Relaxed surfaces of GaAlP2 (Cm)

Miller indices refer to the conventional cell with roughly a = 13.9 Å, b = 3.9 Å, c = 6.3 Å, beta = 97.0°. A slab's termination, or an adsorbate's site, needn't be the most stable one. Unless it was free, the lattice is the bulk crystal's, which may come from another functional.

A (11-1) slab (8 Al, 8 Ga and 16 P atoms), relaxed in r2SCAN with the first 16 atoms held:
32
Lattice="7.2643 0 0 1.7615 7.2304 0 0 0 24.885" pbc="T T F"
Al 2.958 4.239 10.222
P 4.834 2.863 10.397
P 5.852 6.337 10.432
Ga 0.513 1.005 10.504
P 3.706 6.371 11.091
Ga 5.435 0.808 11.353
P 1.24 3.129 11.384
Al 6.425 4.258 11.411
Al 3.985 6.052 13.474
P 5.861 4.676 13.649
P 5.117 0.92 13.684
Ga 1.54 2.818 13.756
P 2.971 0.954 14.343
Ga 6.462 2.621 14.605
P 2.266 4.942 14.636
Al 7.452 6.071 14.663
P 4.055 1.056 6.836
P 4.833 4.556 6.956
Al 2.237 2.162 7.514
P 2.775 4.475 7.812
Ga 8.441 6.245 7.821
Ga 5.939 6.294 8.046
P 7.463 1.274 8.123
Al 5.378 2.538 8.091
Al 3.187 0.759 16.753
P 6.77 6.434 16.943
P 6.08 2.702 16.984
Ga 2.871 4.694 16.979
Al 6.839 0.521 17.372
Ga 7.705 4.327 17.454
P 4.017 2.78 17.767
P 3.303 6.831 17.955

A (010) slab (12 Al, 12 Ga and 24 P atoms), relaxed in r2SCAN:
48
Lattice="6.361 0 0 -1.678 13.9049 0 0 0 23.596" pbc="T T F"
P -0.086 3.025 6.702
P 3.24 7.908 6.824
P 2.472 10.013 6.764
P -0.833 13.025 6.857
Ga 1.94 3.867 7.31
Al 5.888 0.875 7.421
Al 4.426 11.085 7.439
Ga 1.752 6.327 7.514
Al 5.597 3.925 8.783
Al 4.495 7.808 8.844
Ga 1.498 10.697 8.796
Ga 0.547 12.99 8.829
P 3.974 0.831 8.873
P 3.415 2.996 8.888
P -0.125 6.212 8.945
P -0.707 9.83 8.953
P 0.086 2.898 10.743
Al 5.412 0.797 10.849
Ga 2.264 3.787 10.835
P 3.107 7.844 10.837
P 2.553 10.017 10.827
P -0.878 13.117 10.811
Ga 1.382 6.135 10.867
Al 4.782 10.85 10.893
Al 5.621 3.898 12.703
Al 4.573 7.75 12.747
Ga 0.543 13.087 12.729
P 3.946 0.891 12.759
P 3.392 3.064 12.769
P -0.039 6.165 12.785
Ga 1.425 10.739 12.761
P -0.753 9.85 12.853
P 0.132 2.878 14.643
P 3.135 7.784 14.722
P 2.576 9.949 14.708
P -0.964 13.164 14.651
Al 5.334 0.855 14.752
Ga 2.337 3.744 14.799
Ga 1.386 6.037 14.767
Al 4.758 10.877 14.813
Ga 0.913 13.28 16.082
Al 5.265 4.132 16.157
Al 5.049 7.828 16.175
Ga 1.101 10.82 16.286
P 0.006 6.073 16.738
P 4.079 0.955 16.772
P 3.311 3.06 16.832
P -0.925 9.978 16.894

A (100) slab (4 Al, 4 Ga and 8 P atoms), relaxed in r2SCAN with the first 4 atoms held:
16
Lattice="3.8624 0 0 0 6.361 0 0 0 26.2588" pbc="T T F"
Ga 0 1.395 12.288
P 1.931 6.313 12.336
Al 1.931 4.575 13.922
P 0 3.117 13.991
P 1.931 3.656 6.985
Al 0 4.924 7.357
P 0 0.217 8.937
P 1.931 3.466 9.24
Ga 0 2.339 10.02
Al 1.931 5.714 10.044
P 1.931 5.6 16.001
P 0 2.549 16.154
Ga 1.931 1.438 16.881
Al 0 4.735 17.101
Ga 1.931 0.033 18.905
P 0 5.154 19.417

A (201) slab (6 Al, 6 Ga and 12 P atoms), relaxed in r2SCAN with the first 8 atoms held:
24
Lattice="3.8624 0 0 1.9312 10.0088 0 0 0 26.1095" pbc="T T F"
P 3.862 1.364 11.389
Ga 3.862 8.139 12.306
Al 1.931 2.461 12.351
P 1.931 4.812 12.417
P 1.931 9.462 12.567
Ga 3.862 5.884 13.385
P 1.931 1.763 14.578
Al 3.862 0.439 14.721
P 1.931 6.954 7.004
P 1.93 0.353 7.847
P 1.932 4.992 8.021
Al 3.862 8.013 7.956
Ga 3.863 3.661 8.301
Ga 3.862 1.184 8.808
P 3.862 7.207 10.207
Al 1.931 5.882 10.253
P 3.863 5.907 15.924
Ga 1.931 2.774 16.683
P 1.93 9.251 16.783
Al 1.931 6.908 16.984
P 3.863 4.007 17.113
Ga 1.931 0.439 17.404
Al 3.862 5.483 18.91
P 1.931 6.613 19.37
